Relaxed surfaces of FePd6Au (P4/mmm)

Miller indices refer to the conventional cell with roughly a = 3.9 Å, c = 7.8 Å. A slab's termination, or an adsorbate's site, needn't be the most stable one. Unless it was free, the lattice is the bulk crystal's, which may come from another functional.

A (001) slab (2 Au, 2 Fe and 12 Pd atoms, net moment 10.4 μB), relaxed in r2SCAN with the first 8 atoms held:
16
Lattice="3.9279 0 0 0 3.9279 0 0 0 27.774" pbc="T T F"
Pd 1.964 0 10.829
Pd 0 1.964 10.829
Pd 0 0 12.868
Au 1.964 1.964 12.868
Pd 1.964 0 14.906
Pd 0 1.964 14.906
Fe 0 0 16.751
Pd 1.964 1.964 16.751
Pd 1.964 0 7.161
Pd 0 1.964 7.161
Fe 0 0 8.944
Pd 1.964 1.964 8.98
Pd 1.964 0 18.59
Pd 0 1.964 18.59
Pd 0 0 20.58
Au 1.964 1.964 20.631

A (112) slab (5 Au, 5 Fe and 30 Pd atoms, net moment 26 μB), relaxed in r2SCAN:
40
Lattice="5.5549 0 0 0 9.5486 0 0 0 23.4296" pbc="T T F"
Pd 1.408 0.703 7.167
Pd 4.147 0.703 7.167
Pd 0 3.191 7.216
Au 2.777 3.186 7.162
Pd 1.384 5.639 7.226
Pd 4.171 5.639 7.226
Pd 0 7.922 7.176
Fe 2.777 7.98 7.378
Fe 0 6.327 9.388
Pd 2.777 6.312 9.443
Pd 1.379 8.637 9.416
Pd 4.176 8.637 9.416
Au 0 1.559 9.467
Pd 2.777 1.556 9.453
Pd 1.387 4.014 9.517
Pd 4.168 4.014 9.517
Pd 1.39 7.004 11.647
Pd 4.165 7.004 11.647
Pd 0 4.701 11.715
Fe 2.777 4.701 11.715
Pd 0 9.475 11.715
Au 2.777 9.475 11.715
Pd 1.39 2.398 11.783
Pd 4.165 2.398 11.783
Pd 1.387 5.388 13.913
Pd 4.168 5.388 13.913
Pd 1.379 0.766 14.013
Pd 4.176 0.766 14.013
Fe 0 3.075 14.042
Pd 2.777 3.09 13.987
Au 0 7.843 13.963
Pd 2.777 7.846 13.977
Fe 2.777 1.422 16.051
Pd 1.384 3.763 16.203
Pd 4.171 3.763 16.203
Pd 0 6.211 16.214
Pd 0 1.48 16.253
Au 2.777 6.217 16.267
Pd 1.408 8.699 16.263
Pd 4.147 8.699 16.263

A (113) slab (12 Au, 12 Fe and 72 Pd atoms, net moment 62.5 μB), relaxed in r2SCAN:
96
Lattice="5.5549 0 0 0 22.7812 0 0 0 25.6425" pbc="T T F"
Au 2.777 2.795 7.234
Pd 0 2.836 7.269
Pd 1.388 5.166 7.725
Pd 4.167 5.166 7.725
Pd 1.384 16.558 7.788
Pd 4.171 16.558 7.788
Pd 0 7.382 8.09
Pd 2.777 18.79 8.053
Fe 2.777 7.372 8.3
Fe 0 18.743 8.295
Pd 1.411 9.625 8.515
Pd 4.144 9.625 8.515
Pd 1.362 21.007 8.483
Pd 4.193 21.007 8.483
Au 0 0.629 8.901
Pd 2.777 0.629 8.946
Pd 0 12.013 9.047
Au 2.777 12.026 8.998
Pd 1.383 14.377 9.499
Pd 4.172 14.377 9.499
Pd 1.383 3.028 9.631
Pd 4.172 3.028 9.631
Fe 0 5.341 9.968
Pd 2.777 5.291 10.031
Fe 2.777 16.689 9.976
Pd 0 16.617 10.054
Pd 1.379 7.579 10.426
Pd 4.175 7.579 10.426
Pd 1.399 18.951 10.395
Pd 4.156 18.951 10.395
Au 0 9.987 10.931
Pd 2.777 9.989 10.921
Pd 0 21.384 10.881
Au 2.777 21.381 10.89
Pd 1.388 0.98 11.432
Pd 4.167 0.98 11.432
Pd 1.385 12.398 11.482
Pd 4.17 12.398 11.482
Pd 2.777 14.671 11.826
Pd 0 3.252 11.918
Fe 2.777 3.261 11.916
Fe 0 14.631 11.854
Pd 1.386 5.533 12.311
Pd 4.169 5.533 12.311
Pd 1.391 16.929 12.302
Pd 4.163 16.929 12.302
Pd 0 7.94 12.839
Au 2.777 7.938 12.841
Au 0 19.339 12.802
Pd 2.777 19.337 12.803
Pd 1.386 10.348 13.341
Pd 4.169 10.348 13.341
Pd 1.392 21.744 13.331
Pd 4.163 21.744 13.331
Fe 0 1.235 13.726
Pd 2.777 1.244 13.725
Pd 0 12.606 13.816
Fe 2.777 12.645 13.788
Pd 1.389 3.516 14.21
Pd 4.166 3.516 14.21
Pd 1.393 14.879 14.161
Pd 4.162 14.879 14.161
Pd 0 17.288 14.721
Au 2.777 17.29 14.712
Au 0 5.896 14.752
Pd 2.777 5.893 14.762
Pd 1.378 8.326 15.247
Pd 4.177 8.326 15.247
Pd 1.398 19.698 15.217
Pd 4.157 19.698 15.217
Pd 2.777 10.66 15.588
Pd 0 21.986 15.611
Fe 0 10.588 15.666
Fe 2.777 21.936 15.675
Pd 1.395 1.467 16.012
Pd 4.16 1.467 16.012
Pd 1.395 12.9 16.144
Pd 4.16 12.9 16.144
Au 0 15.251 16.645
Pd 2.777 15.264 16.596
Pd 0 3.867 16.696
Au 2.777 3.867 16.741
Pd 1.366 17.652 17.128
Pd 4.189 17.652 17.128
Pd 1.415 6.27 17.159
Pd 4.14 6.27 17.159
Fe 2.777 8.534 17.348
Fe 0 19.905 17.342
Pd 0 8.487 17.59
Pd 2.777 19.895 17.553
Pd 1.393 10.719 17.855
Pd 4.162 10.719 17.855
Pd 1.389 22.11 17.917
Pd 4.166 22.11 17.917
Au 0 1.701 18.409
Pd 2.777 1.66 18.374

A (100) slab (3 Au, 3 Fe and 18 Pd atoms, net moment 15.5 μB), relaxed in r2SCAN with the first 8 atoms held:
24
Lattice="3.9279 0 0 0 7.7665 0 0 0 24.0998" pbc="T T F"
Pd 1.964 0 11.068
Pd 0 1.844 11.068
Au 1.964 3.883 11.068
Pd 0 5.922 11.068
Fe 0 0 13.032
Pd 1.964 1.844 13.032
Pd 0 3.883 13.032
Pd 1.964 5.922 13.032
Au 1.964 3.883 7.124
Pd 1.964 0 7.201
Pd 0 1.87 7.201
Pd 0 5.896 7.201
Fe 0 0 9.046
Pd 1.964 1.859 9.12
Pd 0 3.883 9.101
Pd 1.964 5.908 9.12
Pd 1.964 0 14.968
Pd 0 1.879 15.007
Pd 0 5.888 15.007
Au 1.964 3.883 15.054
Fe 0 0 16.745
Pd 1.964 1.737 17.003
Pd 0 3.883 16.979
Pd 1.964 6.029 17.003
